Relaxed structures: R3m MoS2(0001) on Ibam SiS2(100)

6 cells of MoS2(0001) on 1 of SiS2(100), with [10-10] along [001]; the film is strained by +0.4% and −0.4% in the plane and +0.4% along its normal. The learned potential PET-MAD placed the film on the substrate, for up to three pairs of terminations. DFT then relaxed up to 6 Å on each side of the interface, with the rest of the substrate held and the rest of the film rigid, and the same atoms of each slab alone.

The interface (24 Mo, 76 S and 14 Si atoms), relaxed in r2SCAN+rVV10:
114
Lattice="5.5245 0 0 0 9.4937 0 0 0 57.6" pbc="T T F"
S 0.016 1.127 6.869
S 2.779 8.351 6.86
Si 1.398 9.482 8.027
Si 4.161 9.481 8.027
S 2.78 1.13 9.182
S 0.018 8.331 9.174
S 0.009 3.623 9.724
S 2.771 5.868 9.73
Si 1.39 4.743 10.9
Si 4.152 4.742 10.9
S 2.772 3.606 12.061
S 0.009 5.869 12.069
S 0 1.128 12.529
S 2.762 8.365 12.529
Si 1.381 0 13.696
Si 4.143 0 13.696
S 2.762 1.128 14.863
S 0 8.365 14.863
S 0 3.619 15.319
S 2.762 5.875 15.319
Si 1.381 4.747 16.486
Si 4.143 4.747 16.486
S 2.762 3.619 17.653
S 0 5.875 17.653
S 0 1.128 18.108
S 2.762 8.365 18.108
Si 1.381 0 19.276
Si 4.143 0 19.276
S 2.762 1.128 20.443
S 0 8.365 20.443
S 5.464 3.642 20.881
S 2.702 5.897 20.891
Si 1.318 4.766 22.058
Si 4.081 4.763 22.058
S 2.698 3.642 23.231
S 5.46 5.876 23.243
S 5.424 1.196 23.718
S 2.663 8.373 23.722
Si 1.283 0.042 24.862
Si 4.044 0.037 24.864
S 2.664 1.18 26.016
S 5.428 8.393 26.015
S 4.34 0.915 29.119
S 1.565 2.502 29.119
S 4.33 4.08 29.112
S 1.567 5.663 29.112
S 4.326 7.24 29.121
S 1.576 8.826 29.121
Mo 0.65 0.915 30.673
Mo 3.41 2.498 30.668
Mo 0.644 4.082 30.671
Mo 3.406 5.659 30.672
Mo 0.647 7.244 30.67
Mo 3.412 8.827 30.673
S 4.335 0.917 32.225
S 1.571 2.5 32.224
S 4.33 4.078 32.224
S 1.567 5.662 32.224
S 4.333 7.242 32.225
S 1.572 8.825 32.225
S 2.497 0.918 35.308
S 5.259 2.501 35.308
S 2.497 4.083 35.308
S 5.259 5.665 35.308
S 2.497 7.247 35.308
S 5.259 8.83 35.308
Mo 4.337 0.917 36.864
Mo 1.575 2.499 36.864
Mo 4.337 4.082 36.864
Mo 1.575 5.664 36.864
Mo 4.337 7.246 36.864
Mo 1.575 8.828 36.864
S 2.498 0.917 38.419
S 5.26 2.499 38.419
S 2.498 4.081 38.419
S 5.26 5.664 38.419
S 2.498 7.246 38.419
S 5.26 8.828 38.419
S 0.655 0.918 41.537
S 3.417 2.501 41.537
S 0.655 4.083 41.537
S 3.417 5.665 41.537
S 0.655 7.247 41.537
S 3.417 8.83 41.537
Mo 2.495 0.917 43.092
Mo 5.258 2.499 43.092
Mo 2.495 4.082 43.092
Mo 5.258 5.664 43.092
Mo 2.495 7.246 43.092
Mo 5.258 8.828 43.092
S 0.656 0.917 44.647
S 3.418 2.499 44.647
S 0.656 4.081 44.647
S 3.418 5.664 44.647
S 0.656 7.246 44.647
S 3.418 8.828 44.647
S 4.34 0.921 47.683
S 1.578 2.503 47.683
S 4.34 4.085 47.683
S 1.578 5.668 47.683
S 4.34 7.25 47.683
S 1.578 8.832 47.683
Mo 0.655 0.918 49.236
Mo 3.418 2.5 49.236
Mo 0.655 4.083 49.236
Mo 3.418 5.665 49.236
Mo 0.655 7.247 49.236
Mo 3.418 8.829 49.236
S 4.341 0.919 50.791
S 1.579 2.501 50.791
S 4.341 4.083 50.791
S 1.579 5.665 50.791
S 4.341 7.248 50.791
S 1.579 8.83 50.791

The strained slab of R3m MoS2(0001) alone (24 Mo and 48 S atoms), relaxed in r2SCAN+rVV10:
72
Lattice="5.5245 0 0 0 9.4937 0 0 0 35.84" pbc="T T F"
S 4.331 0.929 7.102
S 1.569 2.511 7.102
S 4.331 4.093 7.101
S 1.568 5.675 7.102
S 4.331 7.257 7.103
S 1.568 8.839 7.102
Mo 0.645 0.928 8.657
Mo 3.408 2.51 8.656
Mo 0.645 4.093 8.657
Mo 3.407 5.674 8.656
Mo 0.645 7.257 8.658
Mo 3.408 8.839 8.656
S 4.329 0.93 10.211
S 1.568 2.513 10.211
S 4.329 4.095 10.211
S 1.568 5.677 10.211
S 4.329 7.26 10.211
S 1.568 8.842 10.21
S 2.495 0.933 13.256
S 5.257 2.516 13.256
S 2.495 4.098 13.256
S 5.257 5.68 13.256
S 2.495 7.263 13.256
S 5.257 8.845 13.256
Mo 4.335 0.932 14.811
Mo 1.573 2.514 14.811
Mo 4.335 4.096 14.811
Mo 1.573 5.679 14.811
Mo 4.335 7.261 14.811
Mo 1.573 8.843 14.811
S 2.496 0.932 16.366
S 5.258 2.514 16.366
S 2.496 4.096 16.366
S 5.258 5.679 16.366
S 2.496 7.261 16.366
S 5.258 8.843 16.366
S 0.653 0.933 19.484
S 3.415 2.516 19.484
S 0.653 4.098 19.484
S 3.415 5.68 19.484
S 0.653 7.263 19.484
S 3.415 8.845 19.484
Mo 2.493 0.932 21.04
Mo 5.256 2.514 21.04
Mo 2.493 4.096 21.04
Mo 5.256 5.679 21.04
Mo 2.493 7.261 21.04
Mo 5.256 8.843 21.04
S 0.654 0.932 22.595
S 3.416 2.514 22.595
S 0.654 4.096 22.595
S 3.416 5.679 22.595
S 0.654 7.261 22.595
S 3.416 8.843 22.595
S 4.338 0.936 25.63
S 1.576 2.518 25.63
S 4.338 4.1 25.63
S 1.576 5.683 25.63
S 4.338 7.265 25.63
S 1.576 8.847 25.63
Mo 0.654 0.933 27.184
Mo 3.416 2.515 27.184
Mo 0.654 4.098 27.184
Mo 3.416 5.68 27.184
Mo 0.654 7.262 27.184
Mo 3.416 8.845 27.184
S 4.339 0.934 28.738
S 1.577 2.516 28.738
S 4.339 4.098 28.738
S 1.577 5.681 28.738
S 4.339 7.263 28.738
S 1.577 8.845 28.738
